Relaxed structures: Li3SrGaTe4

In Li3SrGaTe4, every Ga atom was replaced by Al, Sc or In. Each began in the structure of Li3SrGaTe4, and the atoms and the lattice relaxed within its symmetry.

Li3SrGaTe4 (P-43m), relaxed in LDA (Quantum ESPRESSO):
{"group": "P-43m", "cell": {"a": 6.434}, "sites": [["Ga", "1b", 0.5, 0.5, 0.5], ["Li", "3d", 0, 0, 0.5], ["Sr", "1a", 0, 0, 0], ["Te", "4e", 0.2663, 0.2663, 0.7337]]}

Li3SrGaTe4 (P-43m), relaxed in r2SCAN (GPAW):
{"group": "P-43m", "cell": {"a": 6.574}, "sites": [["Ga", "1b", 0.5, 0.5, 0.5], ["Li", "3d", 0, 0, 0.5], ["Sr", "1a", 0, 0, 0], ["Te", "4e", 0.268, 0.268, 0.732]]}

Li3SrAlTe4 (P-43m), relaxed in LDA (Quantum ESPRESSO):
{"group": "P-43m", "cell": {"a": 6.442}, "sites": [["Al", "1b", 0.5, 0.5, 0.5], ["Li", "3d", 0, 0, 0.5], ["Sr", "1a", 0, 0, 0], ["Te", "4e", 0.2666, 0.2666, 0.7334]]}

Li3SrAlTe4 (P-43m), relaxed in r2SCAN (GPAW):
{"group": "P-43m", "cell": {"a": 6.575}, "sites": [["Al", "1b", 0.5, 0.5, 0.5], ["Li", "3d", 0, 0, 0.5], ["Sr", "1a", 0, 0, 0], ["Te", "4e", 0.2684, 0.2684, 0.7316]]}

Li3SrScTe4 (P-43m), relaxed in LDA (Quantum ESPRESSO):
{"group": "P-43m", "cell": {"a": 6.607}, "sites": [["Li", "3d", 0, 0, 0.5], ["Sc", "1b", 0.5, 0.5, 0.5], ["Sr", "1a", 0, 0, 0], ["Te", "4e", 0.2614, 0.2614, 0.7386]]}

Li3SrScTe4 (P-43m), relaxed in r2SCAN (GPAW):
{"group": "P-43m", "cell": {"a": 6.757}, "sites": [["Li", "3d", 0, 0, 0.5], ["Sc", "1b", 0.5, 0.5, 0.5], ["Sr", "1a", 0, 0, 0], ["Te", "4e", 0.262, 0.262, 0.738]]}

Li3SrInTe4 (P-43m), relaxed in LDA (Quantum ESPRESSO):
{"group": "P-43m", "cell": {"a": 6.592}, "sites": [["In", "1b", 0.5, 0.5, 0.5], ["Li", "3d", 0, 0, 0.5], ["Sr", "1a", 0, 0, 0], ["Te", "4e", 0.2587, 0.2587, 0.7413]]}

Li3SrInTe4 (P-43m), relaxed in r2SCAN (GPAW):
{"group": "P-43m", "cell": {"a": 6.735}, "sites": [["In", "1b", 0.5, 0.5, 0.5], ["Li", "3d", 0, 0, 0.5], ["Sr", "1a", 0, 0, 0], ["Te", "4e", 0.2601, 0.2601, 0.7399]]}
